Relaxed crystal structures

Tl4WO5 (F-43m), relaxed in r2SCAN:
{"group": "F-43m", "cell": {"a": 10.58}, "sites": [["W", "4a", 0, 0, 0], ["O", "4c", 0.25, 0.25, 0.25], ["O", "16e", 0.0974, 0.0974, 0.0974], ["Tl", "16e", 0.373, 0.373, 0.373]]}

Tl4WO5 (I-4), relaxed in r2SCAN:
{"group": "I-4", "cell": {"a": 9.308, "c": 5.228}, "sites": [["Tl", "8g", 0.1251, 0.3348, 0.5035], ["W", "2a", 0, 0, 0], ["O", "2c", 0, 0.5, 0.25], ["O", "8g", 0.0088, 0.1584, 0.1906]]}

Tl4WO5 (I-4), relaxed in r2SCAN:
{"group": "I-4", "cell": {"a": 7.432, "c": 8.925}, "sites": [["W", "2a", 0, 0, 0], ["O", "2b", 0, 0, 0.5], ["Tl", "8g", 0.2305, 0.1293, 0.3532], ["O", "8g", 1.019, 0.1942, 0.1166]]}

Tl4WO5 (Aea2), relaxed in r2SCAN:
{"group": "Aea2", "cell": {"a": 9.664, "b": 11.376, "c": 8.87}, "sites": [["W", "4a", 0, 0, 0.5], ["O", "4a", 0, 0, -0.0023], ["Tl", "8b", 0.1427, 0.1413, 0.1094], ["Tl", "8b", 0.1649, 0.8699, 0.8844], ["O", "8b", 0.3487, -0.0175, 0.1151], ["O", "8b", -0.0222, 0.3744, 0.8839]]}

Tl4WO5 (Cc), relaxed in r2SCAN:
{"group": "Cc", "cell": {"a": 8.924, "b": 10.745, "c": 10.437, "beta": 76.54}, "sites": [["W", "4a", 0, 0.7568, 0.886], ["O", "4a", -0.0081, 0.1816, 0.001], ["O", "4a", -0.0303, 0.6477, 0.767], ["O", "4a", 1.022, 0.9074, 0.8129], ["O", "4a", 0.169, 0.7179, 0.9417], ["O", "4a", 0.8345, 0.7544, 1.021], ["Tl", "4a", 0.761, 0.161, 0.1514], ["Tl", "4a", 0.1769, 0.0439, 0.0433], ["Tl", "4a", 0.0835, 0.3864, 1.0203], ["Tl", "4a", 0.9346, 0.1458, 0.7948]]}

Tl4WO5 (P21), relaxed in r2SCAN:
{"group": "P2_1", "cell": {"a": 7.564, "b": 10.419, "c": 6.343, "beta": 97.98}, "sites": [["W", "2a", 0.7604, 0.891, 0.2322], ["O", "2a", 0.2298, -0.0623, 0.8596], ["O", "2a", 0.644, 0.7448, 0.251], ["O", "2a", 0.8831, 0.8856, 0.0111], ["O", "2a", 0.9106, 0.9179, 0.473], ["O", "2a", 0.5989, 0.0156, 0.1858], ["Tl", "2a", -0.0103, 0.0804, 0.7807], ["Tl", "2a", 0.2803, -0.0913, 0.2258], ["Tl", "2a", 0.4906, 0.019, 0.7437], ["Tl", "2a", 0.0703, 0.7533, 0.7417]]}

Tl4WO5 (Pc), relaxed in r2SCAN:
{"group": "Pn", "cell": {"a": 7.753, "b": 9.213, "c": 7.212, "beta": 81.09}, "sites": [["W", "2a", 0.5, 0.2452, 0.521], ["O", "2a", -0.0586, 0.2762, -0.0367], ["O", "2a", 0.3133, 0.3343, 0.6482], ["O", "2a", 0.6473, 0.2056, 0.6791], ["O", "2a", 0.6015, 0.3642, 0.3403], ["O", "2a", 0.4315, 0.0808, 0.4237], ["Tl", "2a", -0.016, 0.1441, 0.6791], ["Tl", "2a", 0.8639, 0.1106, 0.2], ["Tl", "2a", 0.2058, 0.3908, 0.9949], ["Tl", "2a", 0.6953, 0.4293, 0.9629]]}

Tl4WO5 (P21), relaxed in r2SCAN:
{"group": "P2_1", "cell": {"a": 9.294, "b": 8.725, "c": 6.462, "beta": 71.3}, "sites": [["W", "2a", 0.2532, 0.521, 0.2715], ["O", "2a", 0.2667, 0.9266, 0.7548], ["O", "2a", 0.2891, 0.6732, 0.079], ["O", "2a", 0.2638, 0.595, 0.5239], ["O", "2a", 0.3976, 0.3788, 0.1765], ["O", "2a", 0.0683, 0.4463, 0.3072], ["Tl", "2a", 0.0796, 0.7294, 0.8574], ["Tl", "2a", 0.1625, 0.1308, 0.6205], ["Tl", "2a", 0.3339, 0.9639, 0.0693], ["Tl", "2a", 0.4758, 0.8161, 0.5]]}

Tl4WO5 (Cc), relaxed in r2SCAN:
{"group": "Cc", "cell": {"a": 8.703, "b": 12.949, "c": 8.511, "beta": 86.51}, "sites": [["W", "4a", 0.99, 0.3743, 0], ["O", "4a", -0.0151, 0.7551, -0.0276], ["O", "4a", 0.8406, 0.3107, 0.1167], ["O", "4a", -0.0598, 0.5052, 0.9635], ["O", "4a", 0.1642, 0.3702, 0.0976], ["O", "4a", 0.0193, 0.308, 0.8162], ["Tl", "4a", 0.1835, 0.6372, 0.9189], ["Tl", "4a", 0.8796, 0.86, 0.7877], ["Tl", "4a", 0.0542, 0.8696, 0.1743], ["Tl", "4a", 0.7922, 0.6566, 0.1029]]}
